Relaxed structures: F-43m ZnS(100) on P4/nmm SnO(001)

2 cells of ZnS(100) on 2 of SnO(001), with [001] along [110]; the film is strained by +0.0% and +0.0% in the plane and +0.1% along its normal. The learned potential PET-MAD placed the film on the substrate, for up to three pairs of terminations. DFT then relaxed up to 6 Å on each side of the interface, with the rest of the substrate held and the rest of the film rigid, and the same atoms of each slab alone.

The strained slab of F-43m ZnS(100) alone (14 S and 14 Zn atoms), relaxed in r2SCAN+rVV10:
28
Lattice="3.7972 3.7972 0 -3.7972 3.7972 0 0 0 30.24" pbc="T T F"
Zn -1.884 1.932 6.81
S 0.225 1.933 7.007
S -0.195 5.73 7.011
Zn 0.017 0.035 8.396
Zn 0.018 3.831 8.396
S -1.881 3.815 9.753
S 1.916 3.846 9.754
Zn -1.879 1.932 11.105
Zn 1.919 1.931 11.084
S 0.02 1.93 12.435
S 0.02 5.728 12.435
Zn 0.02 0.032 13.779
Zn 0.02 3.829 13.779
S -1.879 3.829 15.123
S 1.918 3.829 15.123
Zn -1.879 1.93 16.466
Zn 1.918 1.93 16.466
S 0.02 1.93 17.81
S 0.02 5.728 17.81
Zn 0.021 3.829 19.132
Zn 0.022 0.032 19.153
S -1.862 3.829 20.492
S 1.903 3.829 20.492
Zn -1.879 1.93 21.845
Zn 1.918 1.93 21.845
S 0.02 1.722 23.233
S 0.019 5.939 23.234
Zn 0.017 3.831 23.43

The interface (20 O, 14 S, 20 Sn and 14 Zn atoms), relaxed in r2SCAN+rVV10:
68
Lattice="3.7972 3.7972 0 -3.7972 3.7972 0 0 0 57.6" pbc="T T F"
Sn -0.005 1.901 7.074
Sn -0.005 5.698 7.074
O 1.893 1.902 8.236
O -0.006 3.801 8.236
O 3.792 3.801 8.236
O 1.893 5.699 8.236
Sn -1.903 3.8 9.388
Sn 1.894 3.801 9.388
Sn 0 1.899 11.98
Sn 0 5.696 11.98
O 0 0 13.131
O -1.899 1.899 13.131
O 1.899 1.899 13.131
O 0 3.797 13.131
Sn -1.899 3.797 14.283
Sn 1.899 3.797 14.283
Sn 0 1.899 16.75
Sn 0 5.696 16.75
O 0 0 17.902
O -1.899 1.899 17.902
O 1.899 1.899 17.902
O 0 3.797 17.902
Sn -1.899 3.797 19.054
Sn 1.899 3.797 19.054
Sn 0 1.899 21.521
Sn 0 5.696 21.521
O 0 0 22.673
O -1.899 1.899 22.673
O 1.899 1.899 22.673
O 0 3.797 22.673
Sn -1.899 3.797 23.825
Sn 1.899 3.797 23.825
Sn 0.002 1.9 26.337
Sn 0.003 5.697 26.338
O 0.003 0.003 27.478
O -1.896 1.9 27.48
O 0.003 3.797 27.479
O -1.896 5.697 27.479
Sn -1.896 3.799 28.645
Sn 1.902 3.798 28.645
S -0.008 1.902 31.313
Zn 0.007 0.429 32.912
Zn 0.007 3.375 32.911
S -1.893 3.801 34.187
S 1.905 3.8 34.187
Zn -1.871 5.699 35.545
Zn 1.88 5.699 35.543
S 0.004 1.902 36.874
S 0.005 5.699 36.896
Zn -3.792 3.8 38.227
Zn 0.005 3.8 38.227
S -1.894 3.8 39.571
S 1.903 3.8 39.571
Zn -1.894 1.902 40.914
Zn -1.894 5.699 40.914
S 0.005 1.902 42.258
S 0.005 5.699 42.258
Zn -3.792 3.8 43.601
Zn 0.005 3.8 43.601
S -1.894 3.801 44.929
S 1.903 3.801 44.957
Zn -1.894 1.928 46.282
Zn -1.894 5.673 46.286
S 0.003 1.905 47.638
S 0.006 5.7 47.639
Zn 0.454 3.802 48.903
Zn 3.345 3.804 48.896
S 1.903 3.797 50.511

The strained slab of F-43m ZnS(100) alone (14 S and 14 Zn atoms), relaxed in r2SCAN+rVV10:
28
Lattice="3.7972 3.7972 0 -3.7972 3.7972 0 0 0 33.6" pbc="T T F"
S -0.001 1.901 7.186
Zn 0.003 0.463 8.807
Zn 0.003 3.338 8.807
S -1.896 3.799 10.078
S 1.901 3.799 10.078
Zn -1.869 5.697 11.432
Zn 1.876 5.698 11.431
S 0.004 1.9 12.76
S 0.004 5.697 12.783
Zn -3.791 3.798 14.111
Zn 0.006 3.798 14.111
S -1.892 3.798 15.455
S 1.905 3.798 15.455
Zn -1.892 1.9 16.798
Zn -1.892 5.697 16.798
S 0.006 1.9 18.142
S 0.007 5.697 18.142
Zn -3.791 3.798 19.485
Zn 0.006 3.798 19.485
S -1.892 3.799 20.813
S 1.905 3.799 20.841
Zn -1.893 1.925 22.166
Zn -1.892 5.671 22.17
S 0.004 1.903 23.522
S 0.008 5.698 23.523
Zn 0.456 3.8 24.787
Zn 3.347 3.802 24.78
S 1.905 3.795 26.395
